Relaxed surfaces of Li4Hf3S8 (R-3m)

Miller indices refer to the conventional cell with roughly a = 7.4 Å, c = 19.4 Å. A slab's termination, or an adsorbate's site, needn't be the most stable one. Unless it was free, the lattice is the bulk crystal's, which may come from another functional.

A (01-12) slab (6 Hf, 8 Li and 16 S atoms), relaxed in r2SCAN+rVV10 with the first 15 atoms held:
30
Lattice="7.3184 0 0 0 7.6555 0 0 0 24.4424" pbc="T T F"
S 1.885 2.134 10.122
S 5.433 2.134 10.122
Li 0 0.33 10.233
Hf 3.659 0.33 10.233
Li 3.659 4.157 10.233
S 1.885 6.18 10.343
S 5.433 6.18 10.343
Li 0 2.482 11.657
S 0 0.332 12.845
S 3.659 0.358 12.785
S 3.659 4.484 12.906
Hf 1.83 6.236 12.875
Hf 5.489 6.236 12.875
S 0 4.458 12.965
Li 3.659 2.335 14.093
S 3.659 3.544 7.01
S 0 3.732 7.331
S 0 0.365 7.356
S 3.659 0.258 7.747
Hf 1.806 2.086 7.714
Hf 5.512 2.086 7.714
Li 0 5.814 8.52
Li 0 0.778 15.324
Hf 0 4.181 15.391
S 1.728 6.213 15.422
S 5.59 6.213 15.422
Li 3.659 4.534 15.497
S 1.793 2.606 15.659
S 5.525 2.606 15.659
Li 3.659 0.079 15.814

A (01-12) slab (12 Hf, 16 Li and 32 S atoms), relaxed in r2SCAN+rVV10 with the first 18 atoms held:
60
Lattice="7.6555 0 0 0 14.6368 0 0 0 25.5703" pbc="T T F"
Li 5.833 0 11.361
Li 5.833 7.318 11.361
S 2.134 1.885 12.675
S 2.134 5.433 12.675
S 2.134 9.203 12.675
S 2.134 12.752 12.675
Li 0.33 0 12.785
Hf 0.33 3.659 12.785
Li 4.157 3.659 12.785
Li 0.33 7.318 12.785
Hf 0.33 10.978 12.785
Li 4.157 10.978 12.785
S 6.18 1.885 12.896
S 6.18 5.433 12.896
S 6.18 9.203 12.896
S 6.18 12.752 12.896
Li 2.482 0 14.21
Li 2.482 7.318 14.21
S 2.185 9.045 7.507
S 1.919 2.016 7.588
S 2.105 5.489 7.585
S 1.848 12.689 7.593
Li 0.698 0.073 7.708
Hf 3.552 7.204 7.715
Li 3.43 11.082 7.731
Hf 2.19 1.817 9.855
Hf 2.143 12.893 9.925
S 3.926 14.614 10.014
S 3.849 7.309 10.055
S 3.827 10.93 10.077
S 0.315 0.006 10.161
S 0.273 3.68 10.213
S 3.853 3.717 10.158
Hf 2.028 5.372 10.21
S 0.335 7.311 10.167
Hf 1.961 9.166 10.203
S 0.264 10.943 10.22
Li 5.828 2.518 10.488
Li 5.815 12.134 10.494
Li 2.487 2.518 15.082
Li 2.5 12.134 15.077
S 0.344 0.006 15.409
S 0.387 3.68 15.358
S 4.462 3.717 15.412
Hf 6.287 5.372 15.36
S 0.324 7.311 15.403
Hf 6.354 9.166 15.367
S 0.395 10.943 15.35
S 4.466 7.309 15.515
S 4.488 10.93 15.493
Hf 6.172 12.893 15.645
S 4.389 14.614 15.556
Hf 6.125 1.817 15.715
Li 4.885 11.082 17.84
Li 7.617 0.073 17.862
Hf 4.762 7.204 17.855
S 6.396 2.016 17.982
S 6.21 5.489 17.985
S 6.467 12.689 17.977
S 6.13 9.045 18.063

A (01-12) slab (9 Hf, 12 Li and 24 S atoms), relaxed in r2SCAN+rVV10 with the first 22 atoms held:
45
Lattice="7.3184 0 0 0 7.6555 0 0 0 29.7275" pbc="T T F"
Li 0 2.482 11.657
S 0 0.332 12.845
S 3.659 0.358 12.785
S 3.659 4.484 12.906
Hf 1.83 6.236 12.875
Hf 5.489 6.236 12.875
S 0 4.458 12.965
Li 3.659 2.335 14.093
S 1.774 6.292 15.407
S 5.544 6.292 15.407
Li 0 0.659 15.518
Hf 0 4.487 15.518
Li 3.659 4.487 15.518
S 1.774 2.682 15.628
S 5.544 2.682 15.628
Li 3.659 6.64 16.942
S 0 4.516 18.07
S 3.659 4.49 18.13
S 0 0.986 18.191
Hf 1.83 2.738 18.16
Hf 5.489 2.738 18.16
S 3.659 0.96 18.25
S 0 3.823 7.365
S 3.659 3.762 7.353
S 0 0.487 7.518
S 3.659 0.396 7.715
Hf 1.807 2.224 7.888
Hf 5.511 2.224 7.888
Li 0 5.894 8.474
Hf 3.659 0.204 10.175
Li 0 0.304 10.197
Li 3.659 4.233 10.198
S 1.927 2.178 10.277
S 5.391 2.178 10.277
S 1.846 6.168 10.323
S 5.473 6.168 10.323
Li 0 6.617 19.346
Li 3.659 4.955 20.6
Hf 3.659 0.695 20.676
S 1.929 2.73 20.703
S 5.389 2.73 20.703
Li 0 1.085 20.81
S 1.862 6.778 20.939
S 5.456 6.778 20.939
Li 0 4.33 21.042
